Relaxed point defects in Mg7Al22O40 (Cm)

Each is one defect in a periodic cell, named by the atoms that it adds and removes. Nearby atoms may have rearranged, and its site needn't be the most stable one. Unless it was free, the lattice is the bulk crystal's, which may come from another functional.

One interstitial Br atom (Al66BrMg21O120, charge -1), loosely relaxed in r2SCAN:
208
Lattice="9.8203 0 0.0034 4.9101 8.517 0.0017 -3.3578 0 23.1524" pbc="T T T"
Mg 0.025 0.03 0.02
Mg 4.918 2.852 0.018
Mg 9.833 5.709 0.024
O 11.658 5.705 0.747
O 1.836 0.018 0.784
O 4.055 1.29 0.803
O 8.947 1.597 0.753
O 6.728 2.862 0.767
O 8.949 4.138 0.768
O 4.063 4.432 0.762
O 4.064 6.975 0.773
O 8.963 7.27 0.804
O 6.585 0.026 0.911
O 1.675 2.869 0.883
O 6.589 5.705 0.922
Al 7.402 1.442 1.848
Al 9.839 2.865 1.815
Al 2.492 4.286 1.819
Al 12.321 7.115 1.839
Al 4.944 0.016 1.886
Al 2.488 1.438 1.86
Al 7.398 4.274 1.854
Al 4.951 5.698 1.852
Al 7.411 7.13 1.885
O 8.203 2.859 2.842
O 3.312 5.689 2.818
O 3.307 0.027 2.907
O 0.888 1.61 2.905
O 8.069 0.025 2.978
O 5.871 1.27 3.01
O 3.115 2.88 2.965
O 10.738 4.146 2.95
O 5.851 4.426 3
O 8.048 5.692 2.993
O 5.857 6.951 3.011
O 10.787 7.254 2.965
Mg 0.069 0.025 3.603
Mg 4.94 2.838 3.58
Mg 9.857 5.713 3.614
Al 1.58 2.875 4.099
Al 6.61 5.689 4.188
Al 11.536 8.489 4.175
Mg 3.378 5.621 4.718
Mg 8.153 2.799 4.767
Mg 3.335 0.083 4.925
O 2.182 1.615 5.211
O 9.957 2.864 5.445
O 2.384 4.098 5.408
O 7.349 4.426 5.443
O 12.31 7.182 5.358
O 10.135 8.376 5.402
O 7.294 1.215 5.508
O 5.168 5.644 5.464
O 7.345 6.938 5.47
O 4.992 2.818 5.576
O 9.895 5.637 5.587
O 4.966 8.478 5.582
Al 3.243 2.778 6.361
Al 0.845 1.402 6.478
Al 5.826 4.231 6.5
Al 10.667 4.209 6.505
Al 8.253 5.678 6.537
Al 10.79 7.004 6.466
Al 5.817 7.072 6.548
Al 13.175 8.436 6.492
Al 5.643 1.275 6.567
O 3.688 1.146 6.859
O 1.652 2.81 7.549
O 11.729 8.19 7.533
O 9.096 1.309 7.611
O 4.17 4.053 7.6
O 9.114 4.336 7.621
O 11.465 5.578 7.631
O 6.631 5.67 7.605
O 9.162 6.958 7.625
O 4.243 7.08 7.586
O 6.6 2.96 7.665
O 6.482 8.482 7.663
Al 3.564 0.076 8.271
Al 8.314 2.836 8.295
Al 3.378 5.634 8.283
O 5.21 1.077 8.413
Al 5.078 2.927 8.895
Al 9.976 5.69 8.927
Al 5.104 8.506 8.934
Al 11.448 8.463 9.28
Al 1.6 2.849 9.395
Al 6.553 5.715 9.441
O 0.755 1.409 9.911
O 3.363 2.826 9.925
O 10.551 4.287 9.899
O 5.534 4.356 9.889
O 5.615 7.097 9.92
O 10.497 7.116 9.906
O 13.265 8.503 9.923
O 8.469 2.845 10.029
O 3.368 5.693 10.014
O 8.303 5.68 9.956
O 3.422 0.052 10.055
Br 6.15 1.8 10.669
Al 3.994 4.318 11.122
Al 9.033 4.268 11.123
Al 4.088 7.106 11.096
Al 8.993 7.124 11.128
Al -0.684 1.393 11.15
Al 3.819 1.439 11.218
O 7.464 4.212 12.242
O 2.469 4.339 12.242
O 4.77 5.677 12.228
O 9.657 5.691 12.169
O 2.551 7.105 12.232
O 7.451 7.089 12.248
O 4.849 8.466 12.154
O 2.418 1.387 12.32
O -0.077 2.868 12.256
O 4.522 2.911 12.257
O 9.635 8.511 12.326
O 7.715 1.326 12.468
Al 1.649 2.897 12.825
Al 6.551 5.659 12.76
Al 11.478 8.51 12.804
Al 8.067 2.862 13.347
Al 3.062 5.713 13.298
Al 7.953 8.479 13.335
Al -0.193 0.025 13.905
Al 9.639 5.704 13.921
Al 4.706 2.869 13.984
O 6.5 2.851 14.546
O 8.784 4.219 14.542
O 3.851 7.066 14.528
O 1.58 0.003 14.571
O 6.519 0.016 14.588
O 3.849 1.382 14.562
O -0.988 1.498 14.626
O 1.615 2.876 14.6
O 3.845 4.356 14.552
O 1.574 5.711 14.553
O 6.516 5.68 14.556
O 8.76 7.162 14.557
Mg 4.81 0.022 15.668
Al 7.269 1.414 15.7
Al 2.342 1.462 15.705
Mg -0.087 2.872 15.703
Al 2.344 4.269 15.705
Al 7.244 4.3 15.688
Mg 4.809 5.711 15.654
Al 2.339 7.144 15.694
Al 7.245 7.091 15.698
O 3.089 0.017 16.743
O 7.996 2.873 16.744
O 3.089 5.709 16.736
O 7.935 5.694 16.747
O -1.878 0.016 16.76
O 5.79 1.324 16.787
O 0.887 1.568 16.81
O 3.039 2.868 16.761
O 0.879 4.172 16.803
O 5.774 4.401 16.779
O 5.779 6.995 16.788
O 10.69 7.242 16.795
Mg -0.052 0.025 17.439
Mg 4.861 2.86 17.446
Mg 9.757 5.708 17.444
Al 6.444 0.024 17.956
Al 1.542 2.866 17.964
Al 6.436 5.697 17.952
Al 3.121 0.024 18.546
Al 8.031 2.867 18.547
Al 3.119 5.705 18.542
O 4.864 0.027 19.133
O 7.181 1.393 19.116
O 2.272 1.498 19.122
O -0.049 2.866 19.136
O 2.271 4.231 19.117
O 7.175 4.34 19.113
O 4.86 5.703 19.133
O 7.177 7.067 19.113
O 2.27 7.178 19.116
O 4.927 2.866 19.348
O 9.838 5.706 19.348
O 0.019 0.024 19.351
Mg -1.692 0.025 20.34
Mg 3.215 2.866 20.335
Al 0.73 4.313 20.348
Mg 8.127 5.707 20.336
Al 0.732 1.414 20.356
Al 5.639 1.474 20.35
Al 5.637 4.258 20.352
Al 10.553 7.098 20.351
Al 5.64 7.151 20.356
O 6.381 0.029 21.237
O 1.469 2.864 21.234
O 6.38 5.704 21.237
O 6.353 2.867 21.449
O 1.451 5.706 21.447
O 1.449 0.023 21.462
O -0.718 1.324 21.531
O 4.182 1.563 21.513
O 4.182 4.169 21.518
O 9.1 4.404 21.514
O 9.102 7.009 21.518
O 4.19 7.239 21.532
Mg 3.255 0.026 22.122
Mg 8.16 2.868 22.106
Mg 3.249 5.704 22.13
Al -0.044 0.02 22.68
Al 4.849 2.864 22.658
Al 9.779 5.705 22.658

One interstitial Br atom (Al66BrMg21O120, charge +1), loosely relaxed in r2SCAN:
208
Lattice="9.8203 0 0.0034 4.9101 8.517 0.0017 -3.3578 0 23.1524" pbc="T T T"
Mg 0.017 -0.001 -0.002
Mg 4.927 2.837 0.006
Mg 9.837 5.676 0.006
O 4.054 1.273 0.785
O 8.963 1.561 0.785
O 6.738 2.836 0.766
O 8.964 4.113 0.789
O 4.054 4.402 0.781
O 11.65 5.677 0.763
O 4.055 6.954 0.785
O 8.961 7.238 0.785
O 6.738 8.513 0.763
O 1.672 2.837 0.908
O 6.582 5.675 0.914
O 11.491 8.515 0.914
Al 2.487 1.41 1.831
Al 7.397 1.422 1.836
Al 9.847 2.836 1.842
Al 7.398 4.248 1.838
Al 2.488 4.261 1.83
Al 4.938 5.675 1.842
Al 7.397 7.1 1.837
Al 12.307 7.089 1.835
Al 9.847 8.512 1.844
O 8.204 2.834 2.844
O 3.295 5.674 2.838
O 8.204 8.511 2.843
O 5.843 1.259 2.997
O 0.931 1.568 2.982
O 3.119 2.835 2.995
O 10.755 4.1 2.992
O 5.843 4.407 2.997
O 8.028 5.672 3.003
O 5.844 6.937 3.001
O 10.752 7.243 2.994
O 12.938 8.513 3.001
Mg 4.934 2.832 3.571
Mg 9.844 5.669 3.572
Mg 4.933 8.513 3.566
Al 1.65 2.829 4.137
Al 11.473 8.506 4.149
Al 6.565 5.667 4.153
Mg 8.178 2.826 4.741
Mg 3.28 5.666 4.732
Mg 8.183 8.499 4.739
O 2.355 1.561 5.428
O 9.995 2.826 5.435
O 2.367 4.093 5.444
O 12.189 7.236 5.448
O 10.001 8.496 5.444
O 7.273 1.253 5.458
O 7.277 4.398 5.462
O 5.091 5.663 5.454
O 7.278 6.924 5.462
O 4.931 2.832 5.583
O 9.828 5.655 5.581
O 4.914 8.504 5.573
Al 0.811 1.416 6.473
Al 5.724 1.388 6.492
Al 3.259 2.82 6.47
Al 10.633 4.229 6.483
Al 5.736 4.256 6.499
Al 8.175 5.654 6.509
Al 5.729 7.073 6.489
Al 10.642 7.085 6.483
Al 13.085 8.506 6.497
O 4.084 1.484 7.539
O 9.037 1.321 7.603
O 1.62 2.827 7.556
O 4.119 4.154 7.598
O 9.033 4.318 7.607
O 6.54 5.652 7.604
O 11.373 5.66 7.628
O 9.04 6.985 7.589
O 4.124 7.173 7.585
O 6.455 8.497 7.612
O 11.461 8.487 7.575
O 6.459 2.819 7.664
Al 8.204 8.485 8.241
Al 8.212 2.816 8.323
Al 3.294 5.677 8.252
Al 4.929 2.825 8.875
Al 9.89 5.662 8.905
Al 4.987 8.481 8.888
Al 1.529 2.84 9.368
Al 11.37 8.468 9.405
Al 6.459 5.644 9.452
O 5.366 1.305 9.718
O 0.687 1.382 9.836
O 8.236 0.009 9.936
O 3.256 2.817 9.877
O 5.491 4.214 9.9
O 10.465 4.254 9.865
O 8.229 5.622 9.939
O 5.523 7.069 9.861
O 10.425 7.072 9.868
O 3.317 5.709 9.975
O 8.141 8.407 9.962
O 8.316 2.802 10.066
Al 3.764 1.287 10.974
Al 3.893 4.339 11.027
Al -0.654 1.408 11.095
Al 9.037 4.266 11.13
Al 8.918 7.047 11.101
Al 4.063 7.105 11.102
Br 6.15 2.241 11.966
O 4.359 2.884 12.115
O 9.702 5.701 12.134
O 4.824 8.474 12.129
O 2.424 1.348 12.214
O -0.03 2.861 12.216
O 2.466 4.34 12.216
O 4.778 5.644 12.178
O 2.544 7.102 12.209
O 7.41 7.084 12.215
O 9.585 8.448 12.161
O 7.799 1.349 12.349
O 7.613 4.303 12.336
Al 1.704 2.86 12.797
Al 6.563 5.673 12.789
Al 11.4 8.454 12.777
Al 3.086 5.7 13.293
Al 7.966 8.477 13.281
Al 8.245 2.917 13.434
Al -0.134 0.001 13.899
Al 9.686 5.705 13.897
Al 4.775 2.84 14.001
O 1.617 0 14.533
O 6.549 0.028 14.535
O 3.894 1.358 14.482
O 3.904 4.332 14.498
O 1.623 5.703 14.525
O 3.893 7.046 14.49
O 8.798 7.167 14.498
O -0.948 1.504 14.564
O 1.66 2.853 14.568
O 6.588 2.884 14.621
O 8.885 4.227 14.584
O 6.553 5.676 14.563
Mg 4.846 0.006 15.646
Al 2.387 1.448 15.688
Al 7.305 1.421 15.712
Mg -0.029 2.852 15.732
Al 2.39 4.248 15.695
Al 7.297 4.297 15.73
Mg 4.852 5.695 15.655
Al 2.382 7.132 15.68
Al 7.288 7.082 15.69
O -1.838 0.009 16.719
O 3.132 0.008 16.706
O 3.099 2.846 16.722
O 3.133 5.692 16.706
O 7.983 5.697 16.743
O 5.818 1.309 16.765
O 0.938 1.544 16.794
O 8.057 2.855 16.755
O 0.94 4.156 16.797
O 5.814 4.396 16.788
O 5.818 6.994 16.77
O 10.73 7.227 16.758
Mg -0.018 0.013 17.44
Mg 9.808 5.691 17.442
Mg 4.907 2.848 17.459
Al 6.47 0.006 17.947
Al 1.592 2.847 17.965
Al 6.467 5.696 17.959
Al 3.154 0.008 18.527
Al 3.157 5.686 18.529
Al 8.071 2.85 18.564
O 4.892 0.005 19.111
O 7.207 1.372 19.1
O 2.311 1.482 19.106
O -0.007 2.847 19.128
O 2.314 4.212 19.106
O 7.207 4.323 19.109
O 4.892 5.691 19.121
O 7.208 7.056 19.1
O 2.297 7.157 19.088
O 0.046 0.009 19.342
O 9.867 5.683 19.344
O 4.957 2.845 19.355
Mg -1.668 0.005 20.323
Al 0.757 1.398 20.347
Al 5.667 1.452 20.349
Mg 3.246 2.845 20.34
Al 0.757 4.292 20.346
Mg 8.153 5.688 20.33
Al 5.664 7.133 20.347
Al 10.576 7.074 20.345
Al 5.668 4.236 20.352
O 6.405 0.003 21.22
O 1.497 2.845 21.226
O 6.405 5.687 21.225
O 1.464 0.005 21.455
O -0.701 1.309 21.516
O 4.212 1.536 21.52
O 6.379 2.843 21.459
O 4.214 4.148 21.525
O 9.119 4.379 21.517
O 1.467 5.684 21.452
O 9.121 6.989 21.518
O 4.207 7.216 21.514
Mg 3.266 0.003 22.112
Mg 8.181 2.844 22.114
Mg 3.268 5.681 22.113
Al -0.038 0.001 22.651
Al 4.876 2.839 22.656
Al 9.785 5.682 22.652

One interstitial Br atom (Al66BrMg21O120, charge +3, atomic moments summing to 1.8 μB), loosely relaxed in r2SCAN:
208
Lattice="9.8203 0 0.0034 4.9101 8.517 0.0017 -3.3578 0 23.1524" pbc="T T T"
O 1.824 0 0.759
O 4.053 1.277 0.783
O 8.961 1.562 0.782
O 6.733 2.839 0.765
O 8.961 4.117 0.783
O 4.053 4.402 0.782
O 11.644 5.679 0.762
O 4.052 6.958 0.782
O 8.962 7.239 0.784
O 6.579 0.001 0.917
O 1.669 2.839 0.91
O 6.579 5.679 0.917
Al 2.485 1.413 1.82
Al 7.396 1.426 1.826
Al 9.843 2.839 1.829
Al 2.485 4.265 1.819
Al 7.396 4.253 1.825
Al 4.934 5.68 1.831
Al 7.396 7.105 1.824
Al 12.306 7.091 1.826
Al 9.845 8.516 1.833
O 3.293 0 2.829
O 8.201 2.84 2.833
O 3.292 5.678 2.828
O 8.026 0 3.007
O 5.842 1.264 3.005
O 0.927 1.575 2.991
O 3.114 2.84 3.002
O 10.748 4.104 2.995
O 5.842 4.416 3.005
O 8.026 5.679 3.008
O 5.841 6.946 3.001
O 10.751 7.25 3.003
Mg 0.021 0.003 3.543
Mg 4.932 2.84 3.537
Mg 9.842 5.676 3.547
Al 1.643 2.839 4.115
Al 6.564 5.683 4.128
Al 11.474 8.513 4.13
Mg 8.178 2.839 4.712
Mg 3.272 5.681 4.706
Mg 8.183 8.514 4.708
O 2.357 1.569 5.443
O 2.357 4.109 5.443
O 7.279 1.271 5.475
O 9.985 2.839 5.46
O 7.278 4.408 5.474
O 5.081 5.686 5.459
O 7.277 6.95 5.464
O 12.187 7.246 5.466
O 9.992 8.51 5.461
O 0.001 0.009 5.583
O 4.928 2.839 5.585
O 9.822 5.669 5.588
Al 3.249 2.839 6.433
Al 0.815 1.432 6.466
Al 5.728 1.397 6.464
Al 10.635 4.246 6.469
Al 5.728 4.282 6.463
Al 8.172 5.681 6.483
Al 5.726 7.098 6.469
Al 10.637 7.098 6.471
Al 13.083 8.515 6.485
O 1.542 0.008 7.637
O 9.029 1.34 7.633
O 4.093 1.512 7.574
O 1.624 2.839 7.58
O 4.092 4.167 7.573
O 9.028 4.339 7.633
O 6.545 5.693 7.593
O 11.361 5.671 7.64
O 9.034 6.995 7.609
O 4.123 7.2 7.608
O 11.456 8.503 7.595
O 6.443 2.84 7.679
Al 8.199 2.84 8.248
Al 3.285 5.697 8.231
Al 8.196 8.498 8.234
Al 4.844 2.84 8.766
Al 0.059 0.005 8.877
Al 9.879 5.674 8.881
Al 1.545 2.839 9.382
Al 6.481 5.757 9.399
Al 11.392 8.438 9.4
O 5.407 1.339 9.751
O 5.406 4.339 9.751
O 0.627 1.431 9.876
O 3.293 2.839 9.923
O 10.449 4.249 9.879
O 5.526 7.133 9.884
O 10.436 7.063 9.886
O 8.23 0.041 9.976
O 8.229 5.638 9.975
O 3.296 5.735 9.966
O 8.206 8.461 9.969
O 8.235 2.84 10.091
Al 3.882 1.313 11.007
Al 3.882 4.366 11.006
Al 4.063 7.097 11.104
Al 8.973 7.098 11.105
Al -0.664 1.342 11.179
Br 6.473 2.839 11.164
Al 9.156 4.338 11.18
O 4.823 0.041 12.137
O 4.766 2.839 12.08
O 4.823 5.637 12.137
O 2.555 1.416 12.226
O -0.066 2.841 12.215
O 2.556 4.262 12.225
O 9.717 5.729 12.186
O 2.571 7.045 12.216
O 7.481 7.149 12.216
O 4.806 8.467 12.185
O 7.622 1.345 12.344
O 7.623 4.334 12.342
Al 1.698 2.839 12.82
Al 6.561 5.778 12.801
Al 11.472 8.416 12.804
Al 3.107 0.004 13.329
Al 3.106 5.674 13.33
Al 8.19 2.839 13.458
Al 4.787 2.839 14.015
Al 9.699 5.705 13.967
Al 4.789 8.491 13.965
O 1.633 0.004 14.523
O 3.91 1.36 14.477
O -0.963 1.479 14.541
O 6.567 2.84 14.467
O 8.857 4.201 14.543
O 3.91 4.319 14.478
O 1.632 5.675 14.523
O 6.561 5.687 14.547
O 3.904 7.016 14.493
O 8.814 7.181 14.494
O 11.472 8.509 14.549
O 1.651 2.84 14.567
Mg 4.854 -0.001 15.671
Al 2.386 1.442 15.72
Al 7.306 1.38 15.725
Mg -0.036 2.84 15.731
Al 2.386 4.237 15.72
Al 7.305 4.3 15.724
Mg 4.854 5.68 15.671
Al 2.39 7.109 15.715
Al 7.299 7.087 15.716
O 3.135 0.007 16.705
O 5.82 1.309 16.747
O 3.097 2.839 16.713
O 8.032 2.84 16.703
O 5.819 4.369 16.747
O 3.135 5.672 16.706
O 7.996 5.688 16.72
O 3.086 8.509 16.719
O 0.923 1.531 16.784
O 0.923 4.148 16.784
O 5.82 6.984 16.758
O 10.73 7.213 16.76
Mg 4.904 2.84 17.474
Mg 9.809 5.683 17.472
Mg 4.899 8.513 17.47
Al 1.571 2.84 17.982
Al 6.464 5.682 17.967
Al 11.375 8.514 17.97
Al 3.154 0.002 18.545
Al 8.064 2.84 18.549
Al 3.155 5.677 18.545
O 4.892 0.002 19.099
O 7.206 1.365 19.081
O 2.304 1.477 19.095
O -0.019 2.84 19.105
O 2.304 4.203 19.095
O 7.206 4.315 19.08
O 4.893 5.677 19.099
O 7.207 7.044 19.085
O 2.297 7.151 19.083
O 0.046 0.001 19.352
O 4.955 2.839 19.355
O 9.866 5.679 19.356
Mg -1.669 0 20.329
Mg 3.242 2.84 20.34
Mg 8.151 5.68 20.333
Al 0.753 1.39 20.356
Al 5.663 1.45 20.356
Al 5.663 4.229 20.356
Al 0.753 4.291 20.356
Al 5.663 7.129 20.355
Al 10.574 7.068 20.357
O 6.403 0.001 21.213
O 1.49 2.84 21.217
O 6.403 5.678 21.213
O 1.465 0 21.454
O -0.704 1.305 21.514
O 4.208 1.533 21.518
O 6.378 2.839 21.453
O 4.208 4.146 21.519
O 9.116 4.374 21.517
O 1.466 5.68 21.454
O 9.117 6.987 21.517
O 4.207 7.21 21.515
Mg 3.266 0.001 22.116
Mg 8.178 2.84 22.114
Mg 3.266 5.679 22.116
Al 4.871 2.839 22.652
Al 9.78 5.68 22.653
Al 4.87 8.516 22.651
Mg -3.342 0.001 23.144
Mg 1.566 2.839 23.15
Mg 6.477 5.678 23.147

One interstitial Br atom (Al66BrMg21O120, atomic moments summing to 0.9 μB), loosely relaxed in r2SCAN:
208
Lattice="9.8203 0 0.0034 4.9101 8.517 0.0017 -3.3578 0 23.1524" pbc="T T T"
Mg 4.954 2.851 0.038
Mg 9.872 5.685 0.039
Mg 4.954 8.507 0.035
O 6.78 2.828 0.747
O 1.857 0.009 0.772
O 4.081 1.284 0.798
O 8.998 1.56 0.79
O 9.006 4.103 0.776
O 4.073 4.409 0.812
O 11.678 5.68 0.806
O 4.079 6.95 0.817
O 8.995 7.257 0.784
O 6.617 0 0.931
O 1.705 2.842 0.94
O 6.62 5.686 0.9
Al 7.442 4.244 1.81
Al 7.432 7.104 1.837
Al 4.969 0.008 1.861
Al 2.516 1.418 1.864
Al 7.428 1.423 1.854
Al 9.882 2.831 1.867
Al 2.519 4.271 1.892
Al 4.976 5.674 1.874
Al 12.339 7.092 1.89
O 3.322 0 2.844
O 8.245 2.833 2.839
O 5.924 4.371 2.919
O 3.331 5.683 2.912
O 8.054 0.01 3.024
O 5.868 1.283 2.994
O 0.959 1.561 3.018
O 3.146 2.832 3.026
O 10.78 4.098 3.015
O 8.102 5.667 2.963
O 5.905 6.934 2.989
O 10.773 7.262 2.996
Mg 4.965 2.865 3.608
Mg 9.898 5.682 3.614
Mg 4.961 8.492 3.609
Al 6.669 5.608 4.104
Al 6.56 0.016 4.177
Al 1.678 2.842 4.191
Mg 3.262 0.012 4.742
Mg 8.229 2.793 4.745
Mg 3.351 5.731 4.894
O 5.264 5.477 5.211
O 5.055 0.011 5.416
O 7.32 6.92 5.429
O 7.254 1.279 5.467
O 2.348 1.559 5.482
O 10.029 2.846 5.456
O 2.392 4.103 5.485
O 7.381 4.363 5.459
O 12.124 7.307 5.457
O 4.909 2.802 5.592
O 9.845 5.685 5.595
O 4.897 8.488 5.637
Al 5.774 7.005 6.399
Al 0.797 1.432 6.529
Al 5.676 1.399 6.5
Al 5.759 4.222 6.476
Al 10.659 4.26 6.52
Al 8.203 5.656 6.512
Al 10.6 7.137 6.504
Al 8.114 0.03 6.565
Al 3.26 2.815 6.551
O 4.177 6.319 6.839
O 6.373 0.072 7.578
O 9.021 1.449 7.579
O 4.073 1.462 7.611
O 1.626 2.84 7.618
O 6.458 2.838 7.643
O 9.059 4.372 7.618
O 6.587 5.637 7.568
O 9.011 7.013 7.614
O 4.136 4.036 7.665
O 11.34 5.681 7.652
O 6.405 8.473 7.672
O 3.583 7.623 8.12
Al 3.294 5.686 8.234
Al 8.192 2.908 8.258
Al 8.182 8.502 8.324
Al 0.034 0.049 8.947
Al 4.973 2.856 8.921
Al 9.906 5.7 8.926
Al 6.445 0.024 9.406
Al 6.462 5.671 9.421
Al 1.559 2.884 9.455
O 5.448 7.065 9.832
O 5.533 1.446 9.897
O 0.545 1.497 9.866
O 5.539 4.264 9.903
O 10.436 4.292 9.91
O 10.458 7.116 9.896
O 3.31 2.819 9.984
O 8.182 2.984 9.988
O 3.285 5.567 9.981
O 8.225 5.73 9.957
O 3.342 0.01 10.058
O 8.134 0.111 10.136
Al 8.758 1.643 11.003
Al 3.847 6.946 10.956
Al 4.069 1.431 11.125
Al 4.054 4.223 11.126
Al 8.957 4.346 11.13
Al 8.98 7.132 11.126
Br 0.304 0.018 12.191
O 4.823 0.023 12.237
O 4.767 2.847 12.165
O 9.667 2.912 12.205
O 4.756 5.655 12.199
O 9.675 5.718 12.162
O 2.61 1.446 12.312
O 7.47 1.487 12.308
O 2.536 4.281 12.262
O 7.447 4.287 12.265
O 2.564 7.098 12.27
O 7.521 7.113 12.31
Al 6.588 0.03 12.797
Al 1.642 2.861 12.792
Al 6.544 5.705 12.789
Al 8.004 2.906 13.333
Al 3.099 5.671 13.313
Al 3.172 0.022 13.351
Al 4.752 2.858 13.917
Al 9.662 5.706 13.917
Al -0.142 0.021 14.427
O 8.793 4.231 14.544
O 3.882 4.331 14.54
O 6.555 0.02 14.587
O 3.915 1.38 14.568
O -1.038 1.532 14.617
O 1.62 2.848 14.584
O 6.514 2.873 14.569
O 1.604 5.693 14.556
O 6.53 5.713 14.584
O 3.869 7.027 14.61
O 8.823 7.18 14.568
O 1.67 0.021 14.688
Mg 4.854 0.019 15.699
Al 7.262 1.437 15.729
Al 2.398 1.463 15.739
Mg -0.075 2.892 15.704
Al 2.362 4.249 15.703
Al 7.271 4.31 15.71
Mg 4.834 5.667 15.701
Al 2.349 7.117 15.723
Al 7.307 7.095 15.74
O -1.821 0.016 16.744
O 3.151 0.019 16.784
O 5.819 1.313 16.819
O 0.892 1.55 16.798
O 3.06 2.86 16.765
O 8.019 2.877 16.761
O 0.903 4.161 16.809
O 5.811 4.398 16.81
O 3.108 5.679 16.755
O 7.97 5.698 16.769
O 5.802 7.008 16.799
O 10.727 7.236 16.818
Mg -0.018 0.02 17.526
Mg 4.885 2.856 17.464
Mg 9.793 5.697 17.477
Al 6.48 0.013 17.988
Al 1.558 2.859 17.982
Al 6.467 5.697 17.985
Al 3.164 0.017 18.583
Al 8.061 2.86 18.57
Al 3.152 5.688 18.564
O 7.223 1.374 19.127
O 2.298 1.49 19.127
O -0.017 2.855 19.146
O 2.301 4.217 19.132
O 7.211 4.333 19.132
O 4.894 5.695 19.144
O 7.211 7.059 19.132
O 2.309 7.167 19.126
O 4.903 0.011 19.16
O 0.055 0.016 19.396
O 4.966 2.848 19.362
O 9.871 5.693 19.378
Mg -1.658 0.014 20.366
Al 0.767 1.408 20.385
Al 5.676 1.455 20.368
Mg 3.253 2.851 20.353
Al 5.678 4.238 20.37
Al 0.762 4.301 20.378
Mg 8.161 5.69 20.365
Al 5.677 7.139 20.386
Al 10.583 7.08 20.384
O 6.416 0.009 21.253
O 1.506 2.856 21.252
O 6.414 5.688 21.253
O 1.487 0.015 21.477
O -0.686 1.319 21.544
O 4.224 1.539 21.524
O 6.398 2.843 21.461
O 4.228 4.147 21.529
O 9.129 4.385 21.548
O 1.478 5.689 21.477
O 4.223 7.227 21.54
O 9.131 6.989 21.553
Mg 3.288 0.012 22.147
Mg 3.289 5.684 22.12
Mg 8.192 2.849 22.154
Al -0.016 0.014 22.682
Al 4.902 2.834 22.667
Al 9.799 5.683 22.699
